Relaxed structures: amorphous Ge18Si6Te57Se19

A learned potential made each cell by melting and quenching, and set its density. DFT then relaxed only the atoms.

A cell of the glass (Ge14Se15Si5Te45), relaxed in r2SCAN-D3:
79
Lattice="14.0203 0 0 0 14.0203 0 0 0 14.0203" pbc="T T T"
Se 12.919 13.758 0.123
Te 9.29 1.656 0.329
Ge 7.332 7.293 0.437
Te 13.204 5.146 0.735
Se 2.398 13.999 0.733
Te 13.4 8.02 0.794
Ge 10.826 8.198 0.794
Te 13.371 11.305 1.118
Se 4.745 2.812 1.157
Si 4.488 0.541 1.393
Te 11.65 1.325 1.638
Te 7.594 9.927 1.716
Te 3.764 10.188 1.716
Te 6.681 5.555 2.535
Se 2.851 5.959 2.458
Ge 0.68 5.034 2.816
Ge 3.525 3.733 3.001
Se 9.839 7.952 3.007
Se 1.336 2.795 3.283
Te 8.041 12.237 3.317
Te 10.797 12.379 3.282
Se 10.675 4.117 3.63
Te 4.84 13.867 3.775
Se 7.994 1.7 3.913
Ge 3.105 11.709 3.902
Te 5.791 7.859 3.989
Ge 11.374 6.318 4.135
Te 0.189 13.587 4.362
Ge 8.422 4.042 4.492
Se 13.718 6.254 4.599
Te 11.368 10.266 4.991
Se 0.905 9.605 5.058
Te 4.875 3.646 5.245
Ge 13.549 11.44 5.688
Te 4.802 10.4 5.771
Ge 4.933 6.178 5.898
Te 8.31 7.752 5.971
Si 8.123 1.252 6.169
Te 9.976 13.567 6.61
Ge 2.612 9.354 6.672
Ge 0.037 0.513 6.812
Te 10.792 6.564 6.812
Te 2.548 6.716 6.821
Te 8.55 3.539 7.146
Te 5.98 0.285 7.204
Te 12.037 2.236 7.165
Te 2.377 1.468 7.368
Te 12.706 8.443 7.791
Te 6.644 6.485 7.868
Te 13.581 12.279 8.16
Te 13.561 4.104 8.53
Te 4.657 4.026 9.029
Te 1.769 9.939 9.123
Te 10.206 0.55 9.206
Si 1.208 2.422 9.389
Ge 6.272 0.464 9.82
Te 3.354 7.669 9.764
Se 9.24 7.819 10.214
Ge 11.519 8.613 10.165
Se 9.853 4.161 10.445
Te 6.582 2.946 10.594
Se 4.111 13.751 10.654
Te 0.344 0.525 10.787
Te 8.28 13.131 10.782
Te 2.536 3.83 10.985
Se 12.46 6.731 11.323
Si 10.273 6.16 11.383
Te 11.631 10.82 11.399
Te 6.279 10.651 11.531
Te 11.099 2.849 12.314
Te 4.281 8.683 12.308
Te 5.788 6.35 12.476
Si 4.868 12.564 12.461
Te 0.122 2.637 12.596
Te 0.846 11.07 12.783
Te 9.672 10.222 13.624
Te 9.659 5.942 13.901
Ge 3.043 11.866 13.913
Se 6.133 13.759 13.976

A cell of the glass (Ge14Se15Si5Te45), relaxed in r2SCAN-D3:
79
Lattice="14.0203 0 0 0 14.0203 0 0 0 14.0203" pbc="T T T"
Se 12.063 8.479 0.128
Te 11.662 4.701 0.199
Te 1.544 5.492 0.168
Te 13.142 12.114 0.368
Te 4.925 2.513 0.457
Te 6.097 9.376 1.161
Ge 2.627 13.817 1.256
Te 0.655 1.733 1.364
Si 11.853 10.3 1.526
Se 9.587 10.655 1.46
Se 10.643 1.16 1.816
Te 4.694 7.129 1.817
Ge 12.712 0.028 2.069
Se 4.565 0.765 2.284
Te 1.942 11.718 2.591
Te 10.052 6.983 2.961
Se 13.62 5.979 3.316
Te 3.211 4.166 3.373
Te 6.075 11.007 3.52
Se 12.673 10.078 3.631
Te 7.38 4.3 3.652
Te 0.782 2.076 4.183
Te 7.34 13.69 4.443
Ge 1.62 5.863 4.6
Ge 10.994 8.716 4.633
Te 3.724 12.206 4.599
Te 13.064 13.88 4.622
Si 9.259 5.495 4.813
Te 2.191 8.357 4.757
Te 9.857 12.657 4.806
Se 10.902 4.008 5.425
Ge 12.669 5.605 5.476
Te 8.979 10.098 5.546
Te 3.944 2.778 5.67
Ge 6.444 3.469 5.907
Te 4.459 8.268 6.26
Se 12.148 7.709 6.468
Te 8.407 6.934 6.712
Te 7.73 1.38 6.779
Te 0.729 4.791 6.829
Se 1.407 10.654 7.415
Te 2.579 0.394 7.701
Ge 7.037 4.988 7.749
Te 5.404 11.849 7.902
Ge 3.595 9.932 8.175
Te 11.709 10.775 8.158
Te 12.609 13.744 8.381
Te 8.783 3.45 8.89
Te 5.14 6.242 9.049
Te 8.664 13.033 9.136
Si 13.989 10.311 9.16
Te 0.638 1.502 9.265
Se 8.053 9.238 9.499
Ge 3.921 13.17 9.71
Ge 10.506 8.831 9.839
Se 13.99 8.288 10.22
Te 10.742 0.545 10.321
Te 5.614 1.19 10.296
Te 3.781 9.046 10.673
Si 8.395 11.081 10.727
Se 0.581 11.61 10.947
Te 3.08 3.161 10.979
Te 8.772 4.915 11.441
Te 5.23 4.927 11.459
Te 1.152 5.184 11.503
Si 1.434 9.547 11.547
Te 11.764 5.128 11.551
Se 10.441 10.627 11.747
Se 6.675 11.272 12.206
Te 13.139 1.287 12.419
Te 8.773 2.108 12.488
Ge 5.273 0.581 12.776
Te 3.104 13.16 12.793
Te 7.92 7.471 13.372
Ge 3.301 7.429 13.541
Te 7.408 13.268 13.643
Ge 11.118 2.201 13.739
Ge 9.811 9.124 13.651
Se 1.589 9.354 13.755

A cell of the glass (Ge15Se15Si5Te46), relaxed in r2SCAN-D3:
81
Lattice="14.1312 0 0 0 14.1312 0 0 0 14.1312" pbc="T T T"
Te 9.066 4.559 0.249
Se 3.293 2.656 0.324
Te 11.245 10.768 0.565
Ge 7.675 2.425 0.716
Te 0.094 5.022 0.755
Ge 2.671 4.916 0.89
Se 8.659 0.312 1.255
Te 3.148 12.011 1.275
Ge 6.654 13.133 1.292
Se 7.357 10.869 1.688
Te 0.83 13.5 1.835
Te 5.762 7.288 2.217
Ge 7.578 5.348 2.269
Te 11.835 2.251 2.385
Te 6.268 3.153 2.757
Ge 13.617 4.015 3.041
Te 3.651 5.806 3.134
Te 11.125 9.615 3.15
Te 4.894 13.45 3.251
Te 0.456 9.316 3.439
Te 3.159 9.94 3.573
Te 8.699 8.46 3.725
Se 1.446 3.003 3.888
Se 9.195 5.974 3.936
Te 11.342 12.887 4.137
Te 1.494 13.179 4.528
Ge 12.082 1.186 4.714
Te 12.688 5.762 4.826
Ge 0.399 1.294 5.182
Te 6.724 0.404 5.426
Te 7.701 11.977 5.808
Te 13.765 9.292 6.087
Te 2.879 7.476 6.507
Te 10.94 2.546 6.616
Se 0.088 5.213 6.727
Te 3.467 10.149 6.73
Te 10.362 12.31 6.652
Se 6.988 6.227 6.849
Te 3.938 3.956 6.986
Te 4.555 0.226 7.181
Te 13.621 11.888 7.245
Se 0.775 1.56 7.504
Si 4.807 6.246 7.544
Te 10.5 8.795 7.567
Ge 13.213 3.251 7.728
Te 10.406 6.05 7.801
Te 7.778 2.533 8.636
Te 7.972 9.724 8.575
Ge 5.131 2.363 8.68
Ge 7.258 7.262 8.973
Se 12.321 0.273 9.274
Te 8.084 14.029 9.442
Te 14.102 8.713 9.546
Se 5.009 7.05 9.673
Te 3.085 10.1 9.664
Ge 13.548 11.292 9.85
Te 5.526 11.461 9.896
Te 12.984 3.903 10.222
Te 9.118 5.847 10.279
Ge 10.442 13.874 10.638
Te 3.477 2.073 10.736
Te 1.635 12.52 10.709
Te 11.09 11.343 10.975
Si 12.816 1.538 11.132
Ge 10.206 8.221 11.257
Se 1.705 5.906 11.515
Ge 0.068 7.669 11.959
Te 0.602 0.642 12.433
Se 10.864 1.339 12.359
Ge 6.055 10.74 12.427
Se 8.289 11.933 12.431
Se 5.316 5.309 12.647
Se 6.672 1.986 12.712
Si 4.69 3.104 12.721
Te 11.913 6.904 12.87
Si 3.276 6.247 13.132
Te 8.341 8.1 13.279
Te 5.035 13.186 13.325
Te 3.555 8.735 13.594
Te 0.858 9.236 13.878
Si 8.825 10.447 14.069

A cell of the glass (Ge14Se15Si4Te45), relaxed in r2SCAN-D3:
78
Lattice="13.9758 0 0 0 13.9758 0 0 0 13.9758" pbc="T T T"
Te 5.582 4.895 0.02
Te 12.136 13.202 0.073
Te 7.017 1.448 0.242
Te 12.93 9.074 0.156
Se 4.818 8.75 0.252
Ge 1.255 10.199 0.533
Ge 3.086 2.542 0.8
Te 11.375 3.11 0.953
Te 1.002 4.46 1.085
Ge 6.018 10.489 1.359
Ge 2.816 8.467 1.526
Se 4.61 12.392 1.522
Ge 2.668 6.102 2.334
Te 0.866 11.959 2.445
Te 9.083 6.405 2.49
Te 9.352 9.162 2.461
Te 5.067 5.185 2.677
Te 13.484 8.029 2.742
Te 12.65 1.58 2.892
Te 6.548 1.411 2.975
Se 2.787 1.788 3.246
Si 0.851 2.898 3.161
Se 7.103 9.867 3.393
Se 3.214 9.271 3.772
Si 0.974 9.86 3.836
Te 11.638 12.048 3.848
Te 9.031 1.495 4.123
Te 11.015 5.511 4.265
Te 1.819 6.472 4.801
Te 0.335 4.161 5.268
Te 9.595 13.096 5.4
Ge 11.822 9.745 5.51
Se 0.367 9.991 5.987
Te 13.344 13.698 6.02
Se 8.918 8.24 6.295
Se 5.369 7.723 6.503
Te 5.252 1.62 6.58
Se 7.478 4.331 6.633
Ge 10.456 6.498 6.632
Te 1.834 12.585 6.716
Se 10.773 3.027 6.828
Se 12.637 7.117 7.364
Se 3.777 4.304 7.561
Ge 5.766 5.642 7.61
Se 11.226 11.043 7.611
Te 3.018 0.815 8.008
Ge 9.453 4.689 7.967
Te 2.193 6.216 8.234
Ge 9.522 9.536 8.195
Te 7.201 0.621 8.325
Te 13.479 1.456 8.448
Te 10.61 1.148 8.609
Si 5.679 8.626 8.59
Te 7.251 10.59 8.891
Te 3.607 10.013 9.009
Si 12.442 7.388 9.641
Te 6.21 6.577 9.965
Te 13.697 9.518 10.151
Te 10.084 8.042 10.27
Te 0.4 13.654 10.326
Te 9.15 3.834 10.573
Ge 1.632 5.442 10.656
Te 6.372 1.651 10.755
Te 9.677 13.054 10.866
Te 13.019 5.332 10.994
Ge 2.15 9.098 10.974
Te 2.657 3.172 11.337
Te 4.745 13.467 11.443
Ge 0.319 1.876 11.928
Se 2.627 7.099 12.156
Te 2.284 11.296 12.413
Te 11.076 11.254 12.406
Te 10.881 1.253 12.68
Te 9.569 5.464 12.783
Te 7.339 6.994 13.467
Se 7.549 11.2 13.688
Ge 6.023 13.075 13.685
Te 1.467 0.583 13.935

A cell of the glass (Ge14Se15Si5Te45), relaxed in r2SCAN-D3:
79
Lattice="14.0203 0 0 0 14.0203 0 0 0 14.0203" pbc="T T T"
Te 9.57 0.233 0.431
Te 2.606 6.048 0.487
Ge 13.209 7.95 0.465
Te 6.714 7.3 1.248
Se 2.002 12.851 1.391
Ge 4.3 12.988 1.432
Te 12.738 5.673 1.65
Si 12.461 11.532 1.764
Te 9.273 6.419 1.908
Si 3.425 2.341 2.034
Te 5.496 10.852 2.303
Te 14 9.613 2.364
Te 10.848 2.716 2.585
Se 4.461 4.291 2.616
Se 10.413 10.76 2.575
Se 12.907 13.568 2.631
Se 4.966 0.834 2.762
Se 1.357 2.651 3.027
Ge 10.52 0.057 3.166
Te 2.021 7.075 3.156
Ge 2.45 4.61 3.921
Te 7.335 11.952 3.94
Te 7.837 3.581 4.171
Te 12.048 3.617 4.918
Ge 11.097 10.58 4.923
Te 2.128 14.004 5.154
Te 13.598 11.388 5.438
Te 11.454 7.932 5.469
Te 5.982 7.172 5.707
Ge 9.661 3.542 6.015
Te 5.912 4.423 5.957
Te 3.485 11.813 6.202
Te 1.789 7.683 6.315
Se 9.634 11.496 6.419
Te 6.053 12.674 6.354
Te 2.23 4.4 6.537
Te 3.546 1.87 6.595
Te 11.528 13.754 6.567
Ge 13.673 9.014 6.658
Te 13.414 1.807 7.022
Te 9.102 1.19 7.261
Ge 10.164 7.395 7.812
Te 9.088 5.044 8.047
Ge 6.203 7.636 8.274
Te 8.383 9.058 8.695
Te 4.23 9.297 8.797
Te 12.902 9.509 9.103
Te 0.325 0.362 9.295
Se 11.997 7.171 9.341
Te 5.606 5.325 9.4
Te 6.587 0.702 9.748
Ge 10.17 1.624 9.71
Te 5.623 11.464 9.81
Te 11.823 3.548 10.112
Te 3.964 2.271 10.218
Te 11.354 13.253 10.313
Si 13.833 2.225 10.922
Te 1.637 3.927 10.884
Se 8.33 2.087 11.067
Te 8.81 12.005 11.167
Se 2.112 12.356 11.557
Te 4.529 6.34 11.716
Te 8.589 6.387 11.714
Si 4.213 11.741 11.909
Ge 4.704 2.017 12.728
Te 1.003 7.515 12.723
Ge 11.808 13.872 12.95
Se 13.556 1.444 13.085
Ge 6.559 5.747 13.21
Se 11.273 8.576 13.236
Te 5.63 13.561 13.154
Te 4.195 9.81 13.449
Se 11.719 4.838 13.46
Se 12.696 11.697 13.499
Si 10.223 6.563 13.59
Ge 1.662 10.975 13.688
Te 9.015 11.57 13.827
Se 2.702 2.236 13.921
Te 6.648 3.252 14.019

A cell of the glass (Ge14Se15Si5Te45), relaxed in r2SCAN-D3:
79
Lattice="14.0203 0 0 0 14.0203 0 0 0 14.0203" pbc="T T T"
Se 5.656 12.557 0.249
Te 8.593 9.506 0.432
Te 12.31 4.888 0.511
Te 10.141 7.116 0.942
Te 5.763 6.704 1.398
Te 2.322 4.503 1.662
Te 0.335 6.325 1.746
Te 12.711 2.535 1.867
Te 8.102 1.047 2.002
Ge 2.656 11.706 2.168
Te 4.718 10.107 2.528
Te 0.467 10.387 2.601
Se 6.374 4.471 2.998
Te 11.87 13.149 3.084
Te 11.058 7.907 3.403
Se 8.286 11.526 3.414
Ge 9.404 13.604 3.738
Te 2.724 13.68 3.876
Te 2.651 7.25 4.189
Se 10.149 3.951 4.414
Ge 7.903 2.933 4.612
Te 8.533 7.908 4.594
Ge 1.504 9.536 4.856
Te 12.96 0.716 5.07
Ge 5.505 4.991 5.147
Te 5.215 11.88 5.102
Si 8.699 10.316 5.318
Se 3.454 3.769 5.412
Se 13.819 4.85 5.553
Te 5.069 7.535 5.577
Ge 10.985 2.23 5.736
Te 8.989 0.557 6.15
Ge 3.031 10.945 6.284
Te 13.677 8.694 6.398
Te 10.819 10.913 6.508
Te 1.801 13.191 6.613
Se 7.101 4.261 6.666
Ge 1.336 6.502 6.669
Te 6.854 10.619 7.016
Se 10.945 6.219 7.405
Si 12.682 4.739 7.467
Te 5.571 1.185 7.712
Ge 3.897 3.138 7.653
Se 11.94 2.633 7.917
Te 3.472 9.374 8.309
Se 1.779 2.416 8.544
Te 7.818 7.578 8.474
Te 9.729 11.92 8.89
Ge 9.455 5.679 9.204
Te 4.252 5.152 9.268
Te 13.951 5.741 9.453
Te 8.506 3.283 9.634
Ge 4.537 0.16 9.838
Te 2.003 13.236 9.834
Si 1.957 4.279 9.884
Te 12.249 11.998 9.958
Te 12.595 9.311 10.439
Se 6.034 12.406 10.384
Te 2.548 10.71 10.622
Te 6.641 8.239 10.835
Se 10.512 5.917 11.347
Te 12.162 2.14 11.418
Si 10.13 3.653 11.528
Te 8.713 9.882 11.73
Te 4.906 1.742 11.899
Se 1.763 3.715 12.091
Se 8.811 13.873 12.216
Ge 6.43 13.715 12.344
Te 2.518 7.674 12.652
Te 13.042 9.344 13.165
Te 5.763 4.975 13.306
Ge 3.17 5.218 13.32
Se 9.194 3.399 13.612
Te 13.486 13.037 13.574
Te 4.651 9.083 13.742
Ge 12.005 1.126 13.827
Te 3.07 12.978 13.909
Si 9.565 1.145 13.967
Te 11.196 11.241 14.001
